Relaxed structures from a DFT study of interstitial H in amorphous In-Ga-Zn oxide (In:Ga:Zn = 4:1:1)

They can include metastable forms and reference structures, such as a clean host or a free molecule. Learned potentials proposed many of the starting structures, and made any amorphous part.

A periodic cell (Ga12HIn48O102Zn12, charge +1), relaxed in r2SCAN:
175
Lattice="13.1555 0 0 0 13.1555 0 0 0 13.1555" pbc="T T T"
O 1.135 0.596 0.181
O 4.918 3.488 0.23
In 2.956 7.579 0.305
In 8.866 3.703 0.458
In 7.184 6.906 0.473
O 9.623 11.091 0.554
O 2.354 5.557 0.727
Ga 11.45 1.47 0.799
In 6.008 1.673 0.802
O 2.521 11.508 0.885
O 9.627 1.718 0.976
In 3.01 0.445 1.139
O 12.069 5.191 1.147
In 10.506 6.619 1.105
O 0.925 8.109 1.06
O 11.649 12.852 1.207
In 0.425 11.943 1.266
O 5.475 10.999 1.363
O 7.441 0.182 1.539
O 8.86 7.95 1.55
In 3.621 4.199 1.674
O 7.369 3.043 1.804
In 0.606 6.143 1.961
In 3.754 10.088 2.05
O 9.681 4.695 2.133
O 6.421 5.901 2.076
O 2.73 2.379 2.233
O 3.774 7.996 2.211
O 12.035 2.441 2.269
O 4.787 0.573 2.413
O 12.36 10.628 2.52
In 10.441 11.432 2.461
Ga 11.544 4.194 2.635
O 1.278 0.067 2.904
In 8.598 1.479 2.854
O 11.863 7.266 2.856
In 6.326 12.099 2.865
In 0.799 2.225 3.186
O 0.643 4.383 3.217
In 7.739 4.801 3.229
In 0.076 8.873 3.157
O 8.479 10.899 3.252
In 5.127 6.971 3.384
O 6.301 8.743 3.435
In 8.368 8.71 3.45
O 2.008 10.103 3.381
O 3.876 5.093 3.547
O 10.109 0.019 3.773
O 1.497 7.061 3.803
In 3.813 1.653 3.968
O 7.325 0.339 4.254
O 8.695 6.523 4.252
O 5.111 11.074 4.278
O 8.387 3.061 4.388
O 11.18 4.665 4.431
O 5.4 2.837 4.458
In 10.798 6.874 4.615
O 10.149 8.909 4.638
In 1.603 11.919 4.557
In 2.065 5.124 4.679
O 6.261 5.628 4.759
Zn 8.654 12.143 4.76
O 12.833 1.975 4.963
O 2.265 2.809 5.035
In 2.459 8.694 4.962
In 11.674 0.321 5.099
O 3.064 0.199 5.224
Ga 5.867 9.528 5.202
O 4.539 8.116 5.337
Ga 5.069 4.372 5.432
O 0.161 8.822 5.399
O 12.855 11.823 5.394
Zn 9.501 4.128 5.514
In 6.947 1.951 5.635
O 7.493 8.594 5.718
Ga 7.385 6.7 5.839
In 12.448 3.787 6.001
O 2.692 10.637 5.958
In 4.459 12.082 6.122
O 0.788 5.176 6.319
O 3.705 5.255 6.337
In 9.318 9.313 6.507
O 8.855 11.423 6.482
Ga 1.874 1.903 6.622
O 11.393 6.66 6.627
Zn 12.698 10.25 6.587
O 8.398 5.367 6.664
O 5.696 0.565 6.834
In 0.322 7.173 6.794
O 2.396 7.675 6.777
O 5.86 10.675 6.841
O 5.968 3.562 6.932
O 10.632 3.687 7.023
Ga 4.208 7.07 6.988
O 11.1 0.446 7.104
O 8.301 1.297 7.064
O 6.108 6.796 7.332
O 1.442 0.305 7.483
O 0.302 2.651 7.534
O 11.013 9.941 7.628
In 7.474 12.595 7.625
Zn 10.507 11.812 7.706
Zn 9.916 2.056 7.787
O 3.181 2.568 7.848
Ga 2.43 10.559 7.788
In 10.052 5.771 7.991
Zn 12.808 0.401 8.071
O 9.017 7.933 8.1
O 0.684 10.487 8.177
O 3.62 11.989 8.186
In 5.196 1.977 8.333
In 3.019 4.598 8.373
In 7.065 4.702 8.372
O 3.782 6.535 8.805
Zn 7.14 7.833 8.795
O 3.47 9.361 8.764
O 0.454 7.271 8.856
In 5.111 10.674 9.055
O 8.947 4.53 9.213
O 9.095 12.005 9.151
In 2.492 0.3 9.328
Ga 0.33 3.162 9.289
O 6.513 12.271 9.418
O 11.928 12.442 9.44
O 6.532 2.971 9.542
In 10.46 8.735 9.48
O 1.343 4.681 9.621
O 6.768 9.535 9.579
O 9.839 1.663 9.699
In 2.245 7.942 9.695
O 11.962 3.981 9.877
O 6.887 6.21 9.948
O 10.578 6.622 9.92
O 4.279 1.128 10.061
In 12.541 6.012 10.12
Ga 10.31 13.09 10.073
O 0.876 1.626 10.165
In 0.094 10.864 10.197
Ga 7.91 10.892 10.227
O 3.947 4.275 10.402
O 12.127 9.191 10.511
Zn 7.982 2.308 10.582
In 4.955 6.106 10.639
O 1.724 12.09 10.651
O 9.314 9.808 10.838
Zn 8.941 5.437 10.907
Zn 10.864 2.853 10.972
O 1.559 9.289 11.188
O 4.65 11.266 11.163
Zn 5.664 13.058 11.154
O 3.109 6.879 11.411
In 4.03 2.583 11.618
O 9.162 3.452 11.649
In 1.941 5.092 11.723
O 0.33 6.453 11.861
O 7.33 11.518 11.901
O 10.229 13.009 11.859
O 7.085 1.199 12.018
Ga 0.723 1.781 12.038
In 2.743 10.85 11.977
O 2.046 3.089 12.272
O 12.092 2.163 12.363
In 12.972 8.589 12.387
O 7.169 8.668 12.618
In 5.82 10.212 12.626
O 12.951 10.838 12.626
O 5.446 6.061 12.695
Zn 11.257 11.637 12.684
O 4.418 0.818 12.761
O 8.827 5.829 12.83
In 9.204 9.226 12.854
In 8.471 12.94 12.941
H 5.405 5.117 12.994
O 11.008 8.155 12.979
O 3.89 9.357 13.019

A periodic cell (Ga12HIn48O102Zn12, charge +1), relaxed in HSE06:
175
Lattice="13.1555 0 0 0 13.1555 0 0 0 13.1555" pbc="T T T"
O 1.163 0.591 0.174
O 4.88 3.503 0.221
In 2.911 7.584 0.282
In 8.866 3.702 0.467
In 7.198 6.895 0.465
O 9.623 11.092 0.577
O 2.293 5.578 0.744
Ga 11.454 1.483 0.825
In 6 1.687 0.783
O 2.509 11.502 0.862
O 9.644 1.753 1.034
O 0.898 8.112 1.045
In 3.02 0.437 1.131
In 10.496 6.646 1.113
O 12.048 5.228 1.177
O 11.656 12.863 1.225
In 0.427 11.96 1.268
O 5.441 10.987 1.375
O 7.434 0.18 1.537
In 3.537 4.174 1.639
O 8.858 7.948 1.564
O 7.356 3.04 1.779
In 0.576 6.168 2
In 3.718 10.059 1.999
O 9.659 4.703 2.125
O 6.444 5.913 2.067
O 3.784 7.984 2.141
O 2.719 2.351 2.236
O 12.064 2.474 2.266
O 4.792 0.596 2.384
O 12.372 10.647 2.542
In 10.445 11.436 2.483
Ga 11.498 4.197 2.626
O 1.25 0.07 2.911
In 8.575 1.485 2.855
O 11.853 7.303 2.872
In 6.291 12.126 2.855
In 0.091 8.884 3.146
In 0.801 2.24 3.224
O 0.713 4.394 3.184
In 7.729 4.809 3.227
In 5.105 6.951 3.344
O 8.519 10.888 3.27
O 6.29 8.703 3.426
O 2.03 10.115 3.379
O 3.855 5.102 3.472
In 8.345 8.71 3.454
O 10.112 0.006 3.802
O 1.493 7.123 3.776
In 3.816 1.648 3.965
O 7.322 0.365 4.234
O 8.689 6.492 4.277
O 5.231 11.092 4.33
O 8.367 3.08 4.375
O 11.17 4.691 4.409
O 5.372 2.822 4.527
In 1.629 11.936 4.548
In 2.096 5.154 4.628
In 10.78 6.885 4.614
O 6.24 5.608 4.747
O 10.11 8.895 4.663
Zn 8.617 12.145 4.774
O 12.778 2.027 4.97
O 2.253 2.767 5.013
In 2.449 8.723 4.974
O 3.17 0.107 5.133
In 11.664 0.359 5.108
O 4.482 8.068 5.249
Ga 5.825 9.472 5.2
O 0.153 8.839 5.403
Zn 9.486 4.141 5.519
Ga 5.095 4.363 5.497
O 12.909 11.913 5.472
In 6.96 1.947 5.641
O 7.477 8.582 5.688
Ga 7.346 6.687 5.836
In 12.442 3.847 5.987
O 2.642 10.644 5.974
In 4.504 12.053 6.146
O 0.744 5.273 6.154
O 3.694 5.246 6.335
In 9.256 9.321 6.504
Zn 12.642 10.243 6.541
O 8.72 11.423 6.522
O 11.386 6.672 6.62
Ga 1.854 2.021 6.667
O 8.363 5.373 6.697
In 0.325 7.188 6.77
O 2.396 7.706 6.78
O 5.761 0.547 6.876
O 5.64 10.46 6.879
O 8.416 1.317 6.979
O 6.001 3.563 6.964
O 10.644 3.692 6.999
Ga 4.183 7.065 6.955
O 11.163 0.341 7.125
O 6.053 6.871 7.278
O 1.478 0.422 7.499
O 0.444 2.926 7.518
O 10.97 9.952 7.598
Zn 10.383 11.794 7.694
In 7.549 12.757 7.743
Zn 10.036 2.029 7.787
O 3.245 2.611 7.81
Ga 2.381 10.637 7.8
Zn 12.923 12.896 7.884
In 10.019 5.843 7.97
O 8.995 7.962 8.104
O 0.601 10.816 8.135
O 3.619 12.019 8.19
In 5.186 1.984 8.35
In 3.076 4.598 8.415
In 7.146 4.59 8.423
O 3.773 6.562 8.815
O 0.482 7.251 8.829
Zn 7.089 7.813 8.762
O 3.309 9.451 8.866
In 5.08 10.63 9.03
O 9.035 4.559 9.229
O 9.09 12.041 9.202
In 2.484 0.309 9.347
Ga 0.396 3.166 9.308
O 6.742 2.76 9.411
O 6.509 12.213 9.416
In 10.444 8.762 9.478
O 11.941 12.369 9.529
O 6.722 9.499 9.609
O 9.922 1.652 9.699
O 1.438 4.677 9.708
In 2.244 7.902 9.731
O 12.046 3.991 9.925
O 6.857 6.152 9.87
O 10.593 6.662 9.889
O 4.27 1.133 10.065
In 12.532 6.031 10.071
Ga 10.366 13.085 10.103
O 0.977 1.673 10.217
O 4.227 4.142 10.21
Ga 7.868 10.866 10.23
In 0.09 10.85 10.272
O 12.147 9.157 10.472
Zn 8.064 2.225 10.636
In 4.952 6.051 10.621
O 1.741 12.056 10.638
O 9.296 9.805 10.836
Zn 9.005 5.433 10.923
Zn 10.908 2.863 10.977
Zn 5.632 13.052 11.141
O 1.548 9.243 11.237
O 4.657 11.252 11.168
O 3.082 6.777 11.428
In 4.01 2.608 11.605
O 9.197 3.436 11.673
In 1.782 5.119 11.821
O 0.225 6.474 11.853
O 7.327 11.477 11.918
O 10.194 13.033 11.887
O 7.082 1.163 12.035
In 2.754 10.829 11.953
Ga 0.748 1.802 12.066
O 2.066 3.138 12.307
O 12.118 2.161 12.391
In 12.93 8.594 12.394
O 5.509 6.025 12.642
In 5.808 10.202 12.639
O 12.921 10.845 12.622
O 7.166 8.675 12.658
Zn 11.24 11.675 12.717
O 4.404 0.851 12.754
O 8.843 5.829 12.83
In 9.183 9.246 12.864
H 5.413 5.102 12.976
O 10.976 8.182 12.987
O 3.881 9.338 12.983
In 8.441 12.894 12.951

A periodic cell (Ga12In48O102Zn12), relaxed in r2SCAN:
174
Lattice="13.1555 0 0 0 13.1555 0 0 0 13.1555" pbc="T T T"
O 1.143 0.56 0.125
In 3.554 7.269 0.144
O 4.911 3.426 0.162
In 8.853 3.721 0.435
In 7.144 6.914 0.44
O 9.601 11.144 0.607
Ga 11.452 1.515 0.771
In 6.005 1.657 0.78
O 2.378 5.526 0.756
O 2.445 11.441 0.789
O 9.63 1.742 0.991
In 3.021 0.388 1.112
O 12.157 5.282 1.207
In 10.529 6.647 1.217
In 0.403 11.94 1.239
O 11.666 12.9 1.211
O 0.78 8.209 1.261
O 5.344 10.947 1.401
O 7.429 0.165 1.537
In 3.721 4.166 1.647
O 8.864 7.945 1.593
O 7.367 3.049 1.789
In 3.582 9.947 1.894
In 0.713 6.225 2.028
O 9.734 4.707 2.104
O 6.419 5.885 2.061
O 3.793 7.875 2.131
O 2.755 2.366 2.214
O 12.078 2.474 2.231
O 4.78 0.542 2.397
O 12.3 10.676 2.492
In 10.395 11.517 2.522
Ga 11.647 4.236 2.656
O 1.356 0.031 2.873
In 8.582 1.497 2.856
In 6.327 12.048 2.852
O 11.812 7.279 2.984
In 0.823 2.196 3.161
O 0.63 4.369 3.244
In 7.789 4.832 3.192
In 13.135 8.93 3.183
In 5.149 6.941 3.39
O 6.283 8.727 3.423
O 2.005 10.071 3.381
O 8.463 10.952 3.351
O 3.946 5.02 3.549
In 8.366 8.754 3.473
O 10.111 0.049 3.851
O 1.596 6.988 3.879
In 3.819 1.593 3.965
O 7.296 0.384 4.197
O 8.728 6.546 4.243
O 8.371 3.114 4.363
O 11.199 4.672 4.45
O 5.296 11.124 4.42
O 5.384 2.786 4.536
In 1.67 11.897 4.571
In 2.123 5.053 4.67
O 10.133 8.953 4.717
O 6.331 5.601 4.78
In 10.795 6.918 4.756
O 12.842 1.932 4.938
Zn 8.588 12.262 4.907
O 2.261 2.75 5.014
In 2.44 8.655 4.976
In 11.705 0.271 5.18
Ga 5.823 9.463 5.218
O 3.133 0.142 5.267
O 4.515 7.999 5.283
O 12.888 11.754 5.338
Ga 5.108 4.364 5.417
O 0.144 8.764 5.407
Zn 9.544 4.085 5.489
In 6.97 1.932 5.632
O 7.495 8.602 5.67
Ga 7.481 6.723 5.801
In 12.525 3.771 5.933
O 2.688 10.578 5.96
In 4.57 12.044 6.214
O 0.84 5.165 6.292
O 3.748 5.237 6.333
In 9.223 9.474 6.528
Ga 1.881 1.864 6.628
Zn 12.68 10.23 6.586
O 8.752 11.543 6.639
O 8.627 1.282 6.688
O 8.54 5.432 6.671
O 11.425 6.617 6.753
In 0.365 7.127 6.82
O 5.789 0.556 6.877
O 2.436 7.719 6.866
O 5.564 10.302 6.927
O 6 3.586 7.008
O 10.712 3.65 6.994
Ga 4.237 7.044 6.98
O 11.247 0.393 7.202
O 6.178 6.787 7.316
O 1.423 0.284 7.503
O 0.358 2.712 7.521
O 10.998 9.986 7.65
Zn 10.052 2 7.761
O 3.238 2.515 7.769
Ga 2.458 10.437 7.79
Zn 10.467 11.84 7.78
In 7.634 13.116 7.993
In 10.203 5.464 8.075
O 8.894 8.144 8.107
In 7.085 4.877 8.219
O 0.697 10.313 8.17
O 3.62 11.907 8.198
Zn 12.864 0.416 8.323
In 5.202 2.017 8.402
In 3.181 4.523 8.366
O 3.91 6.473 8.812
Zn 7.111 7.875 8.839
O 0.594 6.988 8.869
O 3.426 9.334 8.935
O 7.122 1.802 9.083
In 5.136 10.567 9.063
O 8.813 4.318 9.192
In 2.505 0.193 9.316
Ga 0.371 3.289 9.257
O 9.134 12.166 9.296
O 6.531 12.121 9.428
In 10.324 8.78 9.467
O 11.977 12.279 9.543
O 10.221 1.705 9.661
In 2.296 7.8 9.714
O 12.043 4.261 9.808
O 1.674 4.463 9.765
O 6.749 9.468 9.81
O 6.965 6.17 9.946
O 10.314 6.587 9.898
O 4.671 3.925 9.985
O 4.246 1.076 10.061
O 0.713 1.602 10.079
In 12.338 6.425 10.242
In 0.067 10.63 10.18
Ga 10.469 13.128 10.175
Ga 7.891 10.928 10.28
O 12.136 8.795 10.425
Zn 8.159 2.319 10.535
O 1.658 11.991 10.595
In 5.021 5.931 10.671
Zn 11.012 3.023 10.929
Zn 8.8 5.436 10.865
O 9.389 9.952 10.907
Zn 5.703 13.041 11.133
O 1.499 9.173 11.193
O 4.634 11.261 11.167
O 3.024 6.567 11.328
In 4.042 2.56 11.582
O 9.258 3.451 11.629
In 1.647 5.041 11.877
In 2.728 10.764 11.886
O 7.295 11.601 11.943
O 7.108 1.292 12.034
Ga 0.718 1.72 11.965
O 0.166 6.445 12.004
O 10.281 13.127 11.951
O 2.062 3.034 12.195
O 12.143 2.263 12.367
O 12.859 10.785 12.542
O 5.353 6.43 12.634
In 12.993 8.585 12.554
In 5.805 10.236 12.639
O 4.424 0.768 12.737
O 7.221 8.768 12.726
Zn 11.214 11.653 12.727
O 8.739 5.793 12.814
O 3.872 9.276 12.928
In 9.226 9.257 12.926
In 8.473 13.014 12.941
O 10.986 8.133 12.997

A periodic cell (Ga12HIn48O102Zn12, charge +1), relaxed in r2SCAN:
175
Lattice="13.1555 0 0 0 13.1555 0 0 0 13.1555" pbc="T T T"
In 3.543 7.32 0.14
O 1.158 0.59 0.186
O 4.905 3.498 0.316
In 7.201 6.996 0.341
In 8.898 3.724 0.476
O 9.604 11.167 0.599
O 2.325 5.606 0.722
Ga 11.455 1.509 0.807
O 2.469 11.46 0.82
In 5.997 1.701 0.851
O 9.624 1.727 1.007
In 3.032 0.375 1.133
O 12.13 5.264 1.187
In 10.52 6.647 1.167
O 0.776 8.242 1.229
O 11.655 12.896 1.226
In 0.407 11.947 1.267
H 6.012 5.056 1.416
O 5.362 10.97 1.416
O 7.419 0.197 1.567
In 3.42 4.102 1.622
O 8.804 7.918 1.57
O 7.39 3.092 1.836
O 6.428 5.766 1.948
In 3.601 9.976 1.934
In 0.668 6.264 1.996
O 9.729 4.727 2.137
O 3.776 7.896 2.128
O 2.683 2.287 2.254
O 12.037 2.465 2.287
O 4.778 0.558 2.425
O 12.313 10.698 2.55
In 10.408 11.493 2.508
Ga 11.662 4.247 2.67
O 1.281 0.019 2.923
In 8.6 1.481 2.887
O 11.815 7.286 2.928
In 6.303 12.081 2.87
In 0.774 2.171 3.215
O 0.67 4.371 3.175
In 13.154 8.933 3.165
In 7.848 4.793 3.274
O 8.442 10.917 3.288
In 5.027 6.919 3.425
O 6.271 8.614 3.408
O 2.004 10.092 3.398
O 3.872 5.03 3.473
In 8.341 8.727 3.465
O 10.09 0.028 3.838
O 1.557 7.021 3.873
In 3.81 1.62 3.99
O 7.303 0.366 4.253
O 8.692 6.521 4.263
O 8.414 3.063 4.416
O 5.25 11.076 4.375
O 5.392 2.813 4.487
O 11.206 4.68 4.46
In 1.624 11.909 4.596
In 2.084 5.079 4.672
O 6.275 5.607 4.7
In 10.788 6.898 4.676
O 10.119 8.934 4.668
Zn 8.587 12.164 4.819
O 12.815 1.958 4.995
O 2.247 2.769 5.04
In 2.407 8.692 5.001
In 11.665 0.299 5.17
Ga 5.824 9.46 5.22
O 3.12 0.153 5.256
O 4.477 8.053 5.284
Ga 5.091 4.359 5.44
O 0.14 8.803 5.405
O 12.86 11.804 5.415
Zn 9.542 4.093 5.555
In 6.946 1.95 5.653
O 7.493 8.598 5.668
Ga 7.373 6.695 5.837
In 12.475 3.779 6.024
O 2.68 10.618 5.987
In 4.52 12.04 6.181
O 0.797 5.175 6.296
O 3.718 5.258 6.311
In 9.267 9.375 6.519
Zn 12.689 10.237 6.606
O 8.794 11.476 6.559
Ga 1.873 1.895 6.655
O 8.388 5.356 6.672
O 11.395 6.705 6.677
In 0.34 7.148 6.806
O 5.776 0.538 6.889
O 8.463 1.356 6.934
O 2.403 7.721 6.864
O 5.665 10.425 6.907
O 5.951 3.574 6.955
Ga 4.209 7.071 6.991
O 10.681 3.737 7.06
O 11.148 0.451 7.182
O 6.104 6.86 7.288
O 1.444 0.3 7.514
O 0.333 2.681 7.58
O 10.983 9.969 7.65
Zn 9.982 2.119 7.843
O 3.218 2.533 7.821
Ga 2.445 10.526 7.825
Zn 10.516 11.835 7.756
In 7.61 12.822 7.778
In 10.03 5.823 7.995
O 8.991 7.969 8.087
Zn 12.838 0.409 8.174
O 0.686 10.408 8.186
O 3.632 11.97 8.216
In 5.187 1.96 8.387
In 3.186 4.555 8.398
In 7.156 4.555 8.4
O 3.869 6.518 8.813
Zn 7.113 7.812 8.784
O 0.506 7.123 8.864
O 3.446 9.371 8.886
In 5.148 10.621 9.053
O 9.053 4.48 9.214
O 9.127 12.111 9.22
O 6.904 2.614 9.271
Ga 0.421 3.241 9.321
In 2.502 0.262 9.36
O 6.533 12.244 9.427
In 10.385 8.805 9.501
O 11.967 12.378 9.495
O 6.829 9.519 9.632
O 10.018 1.703 9.729
O 1.601 4.583 9.726
In 2.269 7.861 9.686
O 6.959 6.122 9.907
O 12.108 4.128 9.972
O 10.423 6.683 9.968
O 4.277 1.115 10.104
O 4.474 4.051 10.133
Ga 10.407 13.123 10.136
O 0.878 1.637 10.182
In 12.397 6.23 10.203
In 0.08 10.744 10.203
Ga 7.904 10.947 10.267
O 12.145 9.003 10.492
O 1.692 12.032 10.63
Zn 8.106 2.262 10.658
In 5.022 6.014 10.666
Zn 8.924 5.448 10.893
O 9.389 9.971 10.89
Zn 10.963 2.959 10.976
O 1.533 9.217 11.187
O 4.653 11.277 11.162
Zn 5.669 13.068 11.179
O 3.041 6.662 11.328
In 4.075 2.629 11.639
O 9.238 3.467 11.675
In 1.687 5.104 11.836
In 2.741 10.781 11.909
O 7.296 11.626 11.922
O 10.246 13.097 11.916
O 0.174 6.483 11.973
O 7.094 1.277 12.072
Ga 0.757 1.779 12.051
O 2.094 3.117 12.31
O 12.144 2.226 12.4
In 12.995 8.616 12.501
O 7.249 8.83 12.625
O 12.899 10.839 12.6
O 5.375 6.461 12.671
In 5.814 10.283 12.661
Zn 11.24 11.69 12.716
O 4.434 0.836 12.776
O 8.797 5.826 12.824
In 9.255 9.3 12.898
O 10.994 8.191 13.037
O 3.904 9.319 12.956
In 8.474 13.007 12.975

A periodic cell (Ga12HIn48O102Zn12, charge +1), relaxed in HSE06:
175
Lattice="13.1555 0 0 0 13.1555 0 0 0 13.1555" pbc="T T T"
In 3.619 7.326 0.148
O 1.189 0.598 0.217
In 7.228 6.992 0.345
O 4.791 3.465 0.432
In 8.841 3.717 0.444
O 9.616 11.163 0.584
O 2.373 5.682 0.68
Ga 11.472 1.529 0.844
O 2.47 11.476 0.849
In 5.986 1.715 0.866
In 3.085 0.357 1.097
O 9.661 1.802 1.065
In 10.538 6.699 1.182
O 0.705 8.224 1.21
O 11.647 12.91 1.233
O 12.11 5.28 1.273
In 0.403 11.977 1.307
H 5.959 5.075 1.441
O 5.362 10.95 1.441
O 7.448 0.192 1.557
O 8.817 7.912 1.577
In 3.208 4.069 1.702
O 7.378 3.087 1.822
O 6.434 5.77 1.937
In 3.593 9.973 1.931
In 0.695 6.252 1.962
O 9.658 4.735 2.098
O 3.822 7.916 2.124
O 2.713 2.136 2.277
O 12.094 2.526 2.288
O 4.829 0.532 2.401
In 10.416 11.484 2.49
Ga 11.431 4.212 2.614
O 12.323 10.715 2.62
In 8.593 1.474 2.878
O 1.203 4.337 2.898
O 11.769 7.328 2.941
In 6.312 12.087 2.862
O 1.098 0.006 3.012
In 0.008 8.911 3.139
In 0.816 2.186 3.25
In 7.805 4.775 3.274
O 8.492 10.891 3.277
In 5.049 6.913 3.421
O 6.306 8.577 3.44
O 2.017 10.089 3.403
O 3.951 5.041 3.482
In 8.355 8.714 3.468
O 10.111 0.01 3.831
O 1.543 7.072 3.813
In 3.85 1.573 3.991
O 7.334 0.367 4.244
O 8.692 6.484 4.257
O 8.418 3.056 4.401
O 11.208 4.67 4.41
O 5.382 11.075 4.424
O 5.399 2.774 4.518
In 2.168 5.14 4.627
In 1.622 11.893 4.594
O 6.286 5.578 4.703
In 10.771 6.881 4.671
O 10.086 8.896 4.709
Zn 8.599 12.139 4.803
O 12.773 2.026 4.977
O 2.274 2.716 5.035
In 2.409 8.695 4.999
O 3.207 0.024 5.131
In 11.692 0.329 5.112
Ga 5.835 9.43 5.241
O 4.468 8.041 5.268
Ga 5.1 4.334 5.449
O 0.135 8.803 5.409
Zn 9.526 4.097 5.559
O 12.928 11.906 5.598
In 6.969 1.931 5.66
O 7.483 8.567 5.703
Ga 7.364 6.672 5.829
In 12.45 3.807 6.032
O 0.711 5.257 6.039
O 2.644 10.604 6.002
In 4.539 12.007 6.186
O 3.72 5.225 6.321
In 9.238 9.339 6.54
Zn 12.634 10.184 6.582
O 8.714 11.429 6.553
Ga 1.886 2.03 6.712
O 8.399 5.367 6.678
O 11.389 6.655 6.658
In 0.333 7.135 6.772
O 2.393 7.671 6.813
O 5.777 0.527 6.896
O 6.009 3.558 6.943
O 5.591 10.366 6.942
O 8.447 1.32 6.973
O 10.668 3.682 7.036
Ga 4.197 7.033 6.963
O 11.179 0.343 7.129
O 6.085 6.837 7.268
O 1.5 0.438 7.547
O 0.496 2.964 7.557
O 10.959 9.951 7.635
Zn 10.399 11.804 7.722
Zn 10.066 2.007 7.799
O 3.289 2.613 7.833
Ga 2.396 10.626 7.829
In 7.576 12.791 7.782
Zn 12.956 12.824 7.84
In 10.017 5.851 7.997
O 8.993 7.966 8.124
O 0.611 10.773 8.155
O 3.623 12.013 8.221
In 5.205 1.952 8.383
In 7.162 4.571 8.398
In 3.172 4.576 8.483
O 3.846 6.541 8.804
O 0.476 7.198 8.833
Zn 7.088 7.816 8.766
O 3.316 9.438 8.898
In 5.084 10.616 9.068
O 9.048 4.528 9.213
O 9.091 12.086 9.223
O 6.822 2.706 9.348
Ga 0.443 3.202 9.35
In 2.494 0.312 9.402
O 6.5 12.223 9.423
In 10.416 8.787 9.514
O 11.943 12.332 9.511
O 6.749 9.505 9.639
O 9.983 1.672 9.711
In 2.246 7.875 9.702
O 1.528 4.663 9.75
O 6.922 6.132 9.873
O 10.528 6.675 9.933
O 12.095 4.045 9.955
O 4.274 1.165 10.116
In 12.477 6.104 10.137
Ga 10.402 13.101 10.111
O 1.012 1.709 10.273
O 4.362 4.123 10.256
In 0.076 10.807 10.28
Ga 7.857 10.911 10.259
O 12.132 9.104 10.512
Zn 8.108 2.258 10.639
In 5.026 6.054 10.663
O 1.714 12.051 10.653
Zn 8.982 5.444 10.898
O 9.317 9.898 10.86
Zn 10.96 2.888 10.983
O 1.511 9.243 11.193
O 4.635 11.265 11.179
Zn 5.64 13.077 11.171
O 3.071 6.737 11.32
In 4.057 2.657 11.705
O 9.249 3.461 11.668
In 1.752 5.159 11.842
O 0.178 6.48 11.921
In 2.729 10.782 11.928
O 7.277 11.609 11.913
O 10.214 13.089 11.894
O 7.112 1.284 12.091
Ga 0.786 1.827 12.121
O 12.154 2.206 12.424
O 2.088 3.181 12.403
In 12.973 8.608 12.471
O 5.418 6.483 12.65
O 12.907 10.86 12.65
O 7.237 8.85 12.697
In 5.8 10.289 12.679
Zn 11.252 11.733 12.725
O 4.461 0.832 12.757
O 8.797 5.822 12.811
In 9.243 9.313 12.883
In 8.451 12.982 12.949
O 10.973 8.2 13.013
O 3.889 9.335 12.97
